Relaxed structures from a DFT study of SiF3I adsorbed on Si-terminated CoSi2(111)

They can include metastable forms and reference structures, such as a clean host or a free molecule. Learned potentials proposed many of the starting structures, and made any amorphous part.

A slab (Co36F3ISi73), relaxed in rev-vdW-DF2 with the first 54 atoms held:
113
Lattice="11.3475 0 0 -5.6737 9.8272 0 0 0 30" pbc="T T F"
Si 0 2.184 6
Si 3.783 2.184 6
Si 7.565 2.184 6
Si -1.891 5.46 6
Si 1.891 5.46 6
Si 5.674 5.46 6
Si -3.782 8.735 6
Si 0 8.735 6
Si 3.783 8.735 6
Co 1.891 1.092 6.772
Co 5.674 1.092 6.772
Co 9.456 1.092 6.772
Co 0 4.368 6.772
Co 3.783 4.368 6.772
Co 7.565 4.368 6.772
Co -1.891 7.643 6.772
Co 1.891 7.643 6.772
Co 5.674 7.643 6.772
Si 0 0 7.544
Si 3.783 0 7.544
Si 7.565 0 7.544
Si -1.891 3.276 7.544
Si 1.891 3.276 7.544
Si 5.674 3.276 7.544
Si -3.783 6.552 7.544
Si 0 6.552 7.544
Si 3.783 6.552 7.544
Si 1.891 1.092 9.088
Si 5.674 1.092 9.088
Si 9.456 1.092 9.088
Si 0 4.368 9.088
Si 3.783 4.368 9.088
Si 7.565 4.368 9.088
Si -1.891 7.643 9.088
Si 1.891 7.643 9.088
Si 5.674 7.643 9.088
Co 0 0 9.861
Co 3.783 0 9.861
Co 7.565 0 9.861
Co -1.891 3.276 9.861
Co 1.891 3.276 9.861
Co 5.674 3.276 9.861
Co -3.783 6.552 9.861
Co 0 6.552 9.861
Co 3.783 6.552 9.861
Si 0 2.184 10.633
Si 3.783 2.184 10.633
Si 7.565 2.184 10.633
Si -1.891 5.46 10.633
Si 1.891 5.46 10.633
Si 5.674 5.46 10.633
Si -3.782 8.735 10.633
Si 0 8.735 10.633
Si 3.783 8.735 10.633
Si -1.854 3.254 12.193
Si 1.927 3.255 12.193
Si 5.71 3.255 12.193
Si -3.747 6.53 12.193
Si 0.036 6.53 12.193
Si 3.819 6.531 12.193
Si -5.638 9.807 12.193
Si -1.856 9.807 12.193
Si 1.928 9.807 12.193
Co 0.033 2.165 12.939
Co 3.815 2.165 12.937
Co 7.599 2.165 12.938
Co -1.859 5.439 12.937
Co 1.924 5.44 12.937
Co 5.706 5.44 12.938
Co -3.751 8.717 12.936
Co 0.033 8.717 12.937
Co 3.816 8.717 12.938
Si 1.919 1.076 13.714
Si 5.701 1.077 13.712
Si 9.484 1.076 13.716
Si 0.028 4.352 13.714
Si 3.81 4.352 13.714
Si 7.592 4.352 13.713
Si -1.864 7.627 13.708
Si 1.919 7.627 13.711
Si 5.701 7.627 13.712
Si 0.03 2.167 15.258
Si 3.812 2.168 15.256
Si 7.596 2.167 15.256
Si -1.862 5.441 15.255
Si 1.921 5.442 15.255
Si 5.702 5.442 15.256
Si -3.755 8.72 15.254
Si 0.03 8.719 15.257
Si 3.812 8.72 15.256
Co 1.919 1.076 16.018
Co 5.702 1.077 16.012
Co 9.486 1.077 16.02
Co 0.028 4.352 16.017
Co 3.81 4.351 16.017
Co 7.592 4.351 16.016
Co -1.864 7.627 16.006
Co 1.92 7.627 16.012
Co 5.7 7.628 16.014
Si -1.869 3.265 16.7
Si 1.914 3.263 16.699
Si 5.695 3.263 16.697
Si -3.76 6.539 16.686
Si 0.022 6.54 16.691
Si 3.804 6.539 16.697
Si -5.65 9.813 16.701
Si -1.869 9.813 16.691
Si 1.914 9.814 16.695
F -2.009 5.955 19.813
F -3.397 8.112 19.849
I -0.141 8.678 20.176
Si -2.143 7.384 20.485
F -2.441 7.166 22.024

A slab (Co36F3ISi73), relaxed in rev-vdW-DF2 with the first 54 atoms held:
113
Lattice="11.3475 0 0 -5.6737 9.8272 0 0 0 30" pbc="T T F"
Si 0 2.184 6
Si 3.783 2.184 6
Si 7.565 2.184 6
Si -1.891 5.46 6
Si 1.891 5.46 6
Si 5.674 5.46 6
Si -3.782 8.735 6
Si 0 8.735 6
Si 3.783 8.735 6
Co 1.891 1.092 6.772
Co 5.674 1.092 6.772
Co 9.456 1.092 6.772
Co 0 4.368 6.772
Co 3.783 4.368 6.772
Co 7.565 4.368 6.772
Co -1.891 7.643 6.772
Co 1.891 7.643 6.772
Co 5.674 7.643 6.772
Si 0 0 7.544
Si 3.783 0 7.544
Si 7.565 0 7.544
Si -1.891 3.276 7.544
Si 1.891 3.276 7.544
Si 5.674 3.276 7.544
Si -3.783 6.552 7.544
Si 0 6.552 7.544
Si 3.783 6.552 7.544
Si 1.891 1.092 9.088
Si 5.674 1.092 9.088
Si 9.456 1.092 9.088
Si 0 4.368 9.088
Si 3.783 4.368 9.088
Si 7.565 4.368 9.088
Si -1.891 7.643 9.088
Si 1.891 7.643 9.088
Si 5.674 7.643 9.088
Co 0 0 9.861
Co 3.783 0 9.861
Co 7.565 0 9.861
Co -1.891 3.276 9.861
Co 1.891 3.276 9.861
Co 5.674 3.276 9.861
Co -3.783 6.552 9.861
Co 0 6.552 9.861
Co 3.783 6.552 9.861
Si 0 2.184 10.633
Si 3.783 2.184 10.633
Si 7.565 2.184 10.633
Si -1.891 5.46 10.633
Si 1.891 5.46 10.633
Si 5.674 5.46 10.633
Si -3.782 8.735 10.633
Si 0 8.735 10.633
Si 3.783 8.735 10.633
Si -1.855 3.255 12.193
Si 1.927 3.254 12.193
Si 5.71 3.255 12.193
Si -3.746 6.532 12.193
Si 0.036 6.531 12.193
Si 3.819 6.531 12.193
Si -5.637 9.806 12.193
Si -1.856 9.805 12.193
Si 1.927 9.806 12.193
Co 0.032 2.164 12.938
Co 3.816 2.163 12.937
Co 7.598 2.165 12.938
Co -1.859 5.441 12.938
Co 1.924 5.441 12.937
Co 5.708 5.442 12.937
Co -3.75 8.717 12.939
Co 0.032 8.716 12.938
Co 3.816 8.717 12.937
Si 1.919 1.076 13.715
Si 5.702 1.076 13.713
Si 9.484 1.076 13.714
Si 0.027 4.351 13.711
Si 3.811 4.351 13.708
Si 7.593 4.352 13.713
Si -1.864 7.628 13.716
Si 1.919 7.628 13.711
Si 5.701 7.628 13.714
Si 0.028 2.167 15.256
Si 3.811 2.166 15.255
Si 7.595 2.167 15.256
Si -1.863 5.444 15.256
Si 1.919 5.443 15.257
Si 5.704 5.444 15.255
Si -3.754 8.719 15.258
Si 0.027 8.718 15.256
Si 3.811 8.72 15.255
Co 1.918 1.077 16.018
Co 5.701 1.075 16.015
Co 9.484 1.076 16.018
Co 0.026 4.352 16.012
Co 3.81 4.352 16.006
Co 7.593 4.352 16.015
Co -1.866 7.629 16.019
Co 1.918 7.629 16.012
Co 5.7 7.628 16.018
Si -1.869 3.264 16.697
Si 1.914 3.264 16.691
Si 5.695 3.263 16.686
Si -3.763 6.538 16.701
Si 0.022 6.539 16.695
Si 3.804 6.538 16.691
Si -5.652 9.815 16.699
Si -1.869 9.817 16.701
Si 1.913 9.814 16.697
F 4.103 2.766 19.849
F 5.332 5.018 19.818
I 2.047 5.355 20.175
Si 4.141 4.216 20.488
F 4.472 4.057 22.027

A slab (Co36F3ISi73), relaxed in rev-vdW-DF2 with the first 54 atoms held:
113
Lattice="11.3475 0 0 -5.6737 9.8272 0 0 0 30" pbc="T T F"
Si 0 2.184 6
Si 3.783 2.184 6
Si 7.565 2.184 6
Si -1.891 5.46 6
Si 1.891 5.46 6
Si 5.674 5.46 6
Si -3.782 8.735 6
Si 0 8.735 6
Si 3.783 8.735 6
Co 1.891 1.092 6.772
Co 5.674 1.092 6.772
Co 9.456 1.092 6.772
Co 0 4.368 6.772
Co 3.783 4.368 6.772
Co 7.565 4.368 6.772
Co -1.891 7.643 6.772
Co 1.891 7.643 6.772
Co 5.674 7.643 6.772
Si 0 0 7.544
Si 3.783 0 7.544
Si 7.565 0 7.544
Si -1.891 3.276 7.544
Si 1.891 3.276 7.544
Si 5.674 3.276 7.544
Si -3.783 6.552 7.544
Si 0 6.552 7.544
Si 3.783 6.552 7.544
Si 1.891 1.092 9.088
Si 5.674 1.092 9.088
Si 9.456 1.092 9.088
Si 0 4.368 9.088
Si 3.783 4.368 9.088
Si 7.565 4.368 9.088
Si -1.891 7.643 9.088
Si 1.891 7.643 9.088
Si 5.674 7.643 9.088
Co 0 0 9.861
Co 3.783 0 9.861
Co 7.565 0 9.861
Co -1.891 3.276 9.861
Co 1.891 3.276 9.861
Co 5.674 3.276 9.861
Co -3.783 6.552 9.861
Co 0 6.552 9.861
Co 3.783 6.552 9.861
Si 0 2.184 10.633
Si 3.783 2.184 10.633
Si 7.565 2.184 10.633
Si -1.891 5.46 10.633
Si 1.891 5.46 10.633
Si 5.674 5.46 10.633
Si -3.782 8.735 10.633
Si 0 8.735 10.633
Si 3.783 8.735 10.633
Si -1.855 3.254 12.193
Si 1.927 3.255 12.193
Si 5.71 3.255 12.193
Si -3.747 6.53 12.193
Si 0.036 6.53 12.193
Si 3.818 6.531 12.193
Si -5.638 9.807 12.193
Si -1.856 9.807 12.193
Si 1.928 9.807 12.193
Co 0.033 2.165 12.939
Co 3.815 2.165 12.937
Co 7.599 2.165 12.938
Co -1.859 5.439 12.937
Co 1.924 5.44 12.937
Co 5.706 5.44 12.938
Co -3.751 8.717 12.936
Co 0.033 8.716 12.937
Co 3.816 8.717 12.938
Si 1.919 1.076 13.714
Si 5.701 1.076 13.712
Si 9.484 1.076 13.716
Si 0.028 4.352 13.714
Si 3.81 4.351 13.714
Si 7.592 4.351 13.713
Si -1.864 7.627 13.708
Si 1.919 7.627 13.711
Si 5.701 7.627 13.713
Si 0.03 2.167 15.258
Si 3.811 2.168 15.256
Si 7.595 2.167 15.256
Si -1.862 5.441 15.255
Si 1.921 5.442 15.255
Si 5.701 5.442 15.256
Si -3.755 8.719 15.255
Si 0.03 8.719 15.257
Si 3.812 8.72 15.256
Co 1.919 1.076 16.018
Co 5.702 1.077 16.013
Co 9.485 1.077 16.02
Co 0.028 4.352 16.018
Co 3.81 4.351 16.017
Co 7.592 4.351 16.016
Co -1.864 7.627 16.007
Co 1.92 7.627 16.012
Co 5.7 7.628 16.015
Si -1.869 3.265 16.701
Si 1.914 3.263 16.699
Si 5.695 3.262 16.697
Si -3.76 6.539 16.686
Si 0.022 6.539 16.691
Si 3.804 6.539 16.697
Si -5.65 9.813 16.701
Si -1.869 9.813 16.691
Si 1.913 9.814 16.695
F -2.058 5.969 19.818
F -3.38 8.168 19.841
I -0.108 8.635 20.176
Si -2.15 7.403 20.485
F -2.459 7.201 22.024

A slab (Co36F3ISi73), relaxed in rev-vdW-DF2 with the first 54 atoms held:
113
Lattice="11.3475 0 0 -5.6737 9.8272 0 0 0 30" pbc="T T F"
Si 0 2.184 6
Si 3.783 2.184 6
Si 7.565 2.184 6
Si -1.891 5.46 6
Si 1.891 5.46 6
Si 5.674 5.46 6
Si -3.782 8.735 6
Si 0 8.735 6
Si 3.783 8.735 6
Co 1.891 1.092 6.772
Co 5.674 1.092 6.772
Co 9.456 1.092 6.772
Co 0 4.368 6.772
Co 3.783 4.368 6.772
Co 7.565 4.368 6.772
Co -1.891 7.643 6.772
Co 1.891 7.643 6.772
Co 5.674 7.643 6.772
Si 0 0 7.544
Si 3.783 0 7.544
Si 7.565 0 7.544
Si -1.891 3.276 7.544
Si 1.891 3.276 7.544
Si 5.674 3.276 7.544
Si -3.783 6.552 7.544
Si 0 6.552 7.544
Si 3.783 6.552 7.544
Si 1.891 1.092 9.088
Si 5.674 1.092 9.088
Si 9.456 1.092 9.088
Si 0 4.368 9.088
Si 3.783 4.368 9.088
Si 7.565 4.368 9.088
Si -1.891 7.643 9.088
Si 1.891 7.643 9.088
Si 5.674 7.643 9.088
Co 0 0 9.861
Co 3.783 0 9.861
Co 7.565 0 9.861
Co -1.891 3.276 9.861
Co 1.891 3.276 9.861
Co 5.674 3.276 9.861
Co -3.783 6.552 9.861
Co 0 6.552 9.861
Co 3.783 6.552 9.861
Si 0 2.184 10.633
Si 3.783 2.184 10.633
Si 7.565 2.184 10.633
Si -1.891 5.46 10.633
Si 1.891 5.46 10.633
Si 5.674 5.46 10.633
Si -3.782 8.735 10.633
Si 0 8.735 10.633
Si 3.783 8.735 10.633
Si -1.854 3.255 12.193
Si 1.928 3.254 12.193
Si 5.71 3.255 12.193
Si -3.746 6.531 12.193
Si 0.036 6.53 12.193
Si 3.819 6.53 12.193
Si -5.637 9.807 12.193
Si -1.855 9.807 12.193
Si 1.927 9.807 12.193
Co 0.034 2.165 12.938
Co 3.816 2.165 12.939
Co 7.598 2.165 12.937
Co -1.858 5.44 12.938
Co 1.924 5.439 12.937
Co 5.707 5.44 12.937
Co -3.749 8.717 12.938
Co 0.032 8.717 12.936
Co 3.816 8.716 12.937
Si 1.92 1.076 13.716
Si 5.702 1.076 13.714
Si 9.484 1.077 13.711
Si 0.028 4.352 13.713
Si 3.811 4.352 13.714
Si 7.593 4.352 13.714
Si -1.864 7.627 13.713
Si 1.919 7.627 13.708
Si 5.702 7.627 13.711
Si 0.031 2.167 15.256
Si 3.812 2.167 15.258
Si 7.594 2.168 15.255
Si -1.863 5.442 15.256
Si 1.921 5.441 15.255
Si 5.704 5.442 15.255
Si -3.752 8.72 15.256
Si 0.028 8.72 15.255
Si 3.813 8.719 15.257
Co 1.921 1.077 16.02
Co 5.702 1.077 16.017
Co 9.485 1.077 16.012
Co 0.028 4.351 16.016
Co 3.811 4.352 16.018
Co 7.593 4.352 16.017
Co -1.864 7.628 16.015
Co 1.919 7.627 16.007
Co 5.703 7.627 16.012
Si -1.869 3.263 16.697
Si 1.914 3.265 16.701
Si 5.697 3.263 16.699
Si -3.76 6.539 16.697
Si 0.023 6.539 16.686
Si 3.804 6.54 16.691
Si -5.651 9.814 16.694
Si -1.867 9.813 16.701
Si 1.914 9.813 16.691
F 1.66 6.023 19.834
F 0.406 8.261 19.829
I 3.689 8.631 20.176
Si 1.609 7.466 20.485
F 1.287 7.289 22.025

A slab (Co36F3ISi73), relaxed in rev-vdW-DF2 with the first 54 atoms held:
113
Lattice="11.3475 0 0 -5.6737 9.8272 0 0 0 30" pbc="T T F"
Si 0 2.184 6
Si 3.783 2.184 6
Si 7.565 2.184 6
Si -1.891 5.46 6
Si 1.891 5.46 6
Si 5.674 5.46 6
Si -3.782 8.735 6
Si 0 8.735 6
Si 3.783 8.735 6
Co 1.891 1.092 6.772
Co 5.674 1.092 6.772
Co 9.456 1.092 6.772
Co 0 4.368 6.772
Co 3.783 4.368 6.772
Co 7.565 4.368 6.772
Co -1.891 7.643 6.772
Co 1.891 7.643 6.772
Co 5.674 7.643 6.772
Si 0 0 7.544
Si 3.783 0 7.544
Si 7.565 0 7.544
Si -1.891 3.276 7.544
Si 1.891 3.276 7.544
Si 5.674 3.276 7.544
Si -3.783 6.552 7.544
Si 0 6.552 7.544
Si 3.783 6.552 7.544
Si 1.891 1.092 9.088
Si 5.674 1.092 9.088
Si 9.456 1.092 9.088
Si 0 4.368 9.088
Si 3.783 4.368 9.088
Si 7.565 4.368 9.088
Si -1.891 7.643 9.088
Si 1.891 7.643 9.088
Si 5.674 7.643 9.088
Co 0 0 9.861
Co 3.783 0 9.861
Co 7.565 0 9.861
Co -1.891 3.276 9.861
Co 1.891 3.276 9.861
Co 5.674 3.276 9.861
Co -3.783 6.552 9.861
Co 0 6.552 9.861
Co 3.783 6.552 9.861
Si 0 2.184 10.633
Si 3.783 2.184 10.633
Si 7.565 2.184 10.633
Si -1.891 5.46 10.633
Si 1.891 5.46 10.633
Si 5.674 5.46 10.633
Si -3.782 8.735 10.633
Si 0 8.735 10.633
Si 3.783 8.735 10.633
Si -1.855 3.256 12.193
Si 1.927 3.256 12.193
Si 5.711 3.256 12.193
Si -3.747 6.529 12.193
Si 0.036 6.529 12.193
Si 3.819 6.531 12.194
Si -5.639 9.806 12.193
Si -1.855 9.806 12.193
Si 1.928 9.806 12.193
Co 0.031 2.166 12.937
Co 3.816 2.166 12.937
Co 7.6 2.166 12.937
Co -1.858 5.439 12.938
Co 1.925 5.441 12.939
Co 5.706 5.441 12.939
Co -3.751 8.714 12.936
Co 0.034 8.714 12.936
Co 3.815 8.716 12.939
Si 1.918 1.076 13.706
Si 5.702 1.076 13.706
Si 9.484 1.076 13.715
Si 0.028 4.352 13.715
Si 3.81 4.352 13.716
Si 7.592 4.352 13.716
Si -1.864 7.627 13.71
Si 1.92 7.627 13.715
Si 5.701 7.627 13.715
Si 0.026 2.168 15.255
Si 3.812 2.169 15.256
Si 7.597 2.168 15.255
Si -1.862 5.442 15.256
Si 1.92 5.442 15.257
Si 5.703 5.442 15.257
Si -3.756 8.716 15.254
Si 0.032 8.716 15.254
Si 3.812 8.718 15.258
Co 1.915 1.076 16.003
Co 5.705 1.076 16.002
Co 9.484 1.075 16.018
Co 0.027 4.352 16.019
Co 3.81 4.351 16.021
Co 7.593 4.352 16.02
Co -1.864 7.626 16.011
Co 1.919 7.626 16.019
Co 5.701 7.626 16.019
Si -1.869 3.262 16.7
Si 1.912 3.26 16.695
Si 5.697 3.26 16.694
Si -3.759 6.54 16.7
Si 0.021 6.54 16.7
Si 3.804 6.537 16.7
Si -5.649 9.814 16.698
Si -1.869 9.816 16.67
Si 1.911 9.814 16.698
F -3.09 8.791 19.936
F -0.525 8.817 19.911
I 3.838 2.028 20.192
Si -1.808 9.479 20.563
F -1.79 9.149 22.111
